Relaxed structures: Pm-3m NiAl(110) on P-6m2 NbN(10-10)

3 cells of NiAl(110) on 4 of NbN(10-10), with [001] along [0001]; the film is strained by +0.5% and −2.7% in the plane and +0.1% along its normal. The learned potential PET-MAD placed the film on the substrate, for up to three pairs of terminations. DFT then relaxed up to 6 Å on each side of the interface, with the rest of the substrate held and the rest of the film rigid, and the same atoms of each slab alone.

The interface (18 Al, 20 N, 20 Nb and 18 Ni atoms), relaxed in r2SCAN+rVV10:
76
Lattice="2.8728 0 0 0 11.7922 0 0 0 38.4" pbc="T T F"
Nb 2.872 2.946 7.697
Nb 2.872 5.895 7.697
Nb 2.872 8.843 7.697
Nb 2.872 11.791 7.697
N 1.434 1.471 8.539
N 1.434 4.419 8.539
N 1.434 7.367 8.539
N 1.434 10.315 8.539
Nb 2.872 1.473 10.223
Nb 2.872 4.421 10.223
Nb 2.872 7.369 10.223
Nb 2.872 10.317 10.223
N 1.434 -0.001 11.084
N 1.434 2.947 11.084
N 1.434 5.895 11.084
N 1.434 8.843 11.084
Nb 0 0 12.788
Nb 0 2.948 12.788
Nb 0 5.896 12.788
Nb 0 8.844 12.788
N 1.436 1.474 13.639
N 1.436 4.422 13.639
N 1.436 7.37 13.639
N 1.436 10.318 13.639
Nb 0 4.413 15.341
Nb 0 7.37 15.32
Nb 0 10.326 15.341
Nb 0 1.474 15.365
N 1.436 2.956 16.226
N 1.436 5.899 16.168
N 1.436 8.84 16.168
N 1.436 11.784 16.226
Nb 0 2.97 17.946
Nb 0 5.916 17.856
Nb 0 8.823 17.856
Nb 0 11.768 17.946
N 1.436 1.473 18.559
N 1.436 4.511 18.636
N 1.437 7.37 18.626
N 1.436 10.227 18.637
Ni 2.872 7.367 20.302
Al 1.436 5.256 20.442
Al 1.436 9.477 20.442
Al 1.436 1.471 20.468
Ni 2.872 3.354 20.869
Ni 2.872 11.38 20.867
Ni 2.872 5.426 22.441
Al 1.436 7.366 22.401
Ni 2.872 9.307 22.44
Ni 2.872 1.47 22.636
Al 1.436 3.445 22.694
Al 1.436 11.288 22.693
Ni 2.872 7.366 24.456
Al 1.436 1.47 24.623
Ni 2.872 3.441 24.642
Al 1.436 5.432 24.555
Al 1.436 9.3 24.555
Ni 2.872 11.291 24.641
Ni 0 1.47 26.615
Al 1.436 3.435 26.609
Ni 0 5.4 26.615
Al 1.436 7.366 26.609
Ni 0 9.331 26.615
Al 1.436 11.297 26.609
Al 1.435 1.47 28.639
Ni 2.872 3.435 28.586
Al 1.435 5.401 28.639
Ni 2.872 7.366 28.586
Al 1.435 9.331 28.639
Ni 2.872 11.296 28.586
Ni 2.872 1.472 30.559
Ni 2.872 5.403 30.559
Ni 2.872 9.333 30.559
Al 1.436 3.438 30.723
Al 1.436 7.369 30.723
Al 1.436 11.3 30.723

The strained slab of Pm-3m NiAl(110) alone (18 Al and 18 Ni atoms), relaxed in r2SCAN+rVV10:
36
Lattice="2.8728 0 0 0 11.7922 0 0 0 24" pbc="T T F"
Al 1.435 1.47 6.861
Al 1.435 5.401 6.861
Al 1.435 9.331 6.861
Ni 2.872 3.435 7.062
Ni 2.872 7.366 7.062
Ni 2.872 11.297 7.062
Ni 2.872 1.469 8.991
Al 1.435 3.435 8.964
Ni 2.872 5.4 8.991
Al 1.435 7.365 8.964
Ni 2.872 9.331 8.991
Al 1.435 11.296 8.964
Al 1.435 1.469 10.987
Ni 2.872 3.434 10.978
Al 1.435 5.4 10.987
Ni 2.872 7.365 10.978
Al 1.435 9.331 10.987
Ni 2.872 11.296 10.978
Ni 2.872 1.469 13.01
Al 1.435 3.434 13.003
Ni 2.872 5.4 13.01
Al 1.435 7.365 13.003
Ni 2.872 9.331 13.01
Al 1.435 11.296 13.003
Al 1.435 1.469 15.034
Ni 2.871 3.434 14.981
Al 1.435 5.4 15.034
Ni 2.871 7.365 14.981
Al 1.435 9.331 15.034
Ni 2.871 11.296 14.981
Ni 2.872 1.471 16.953
Ni 2.872 5.402 16.953
Ni 2.872 9.333 16.953
Al 1.435 3.438 17.117
Al 1.435 7.369 17.117
Al 1.435 11.299 17.117
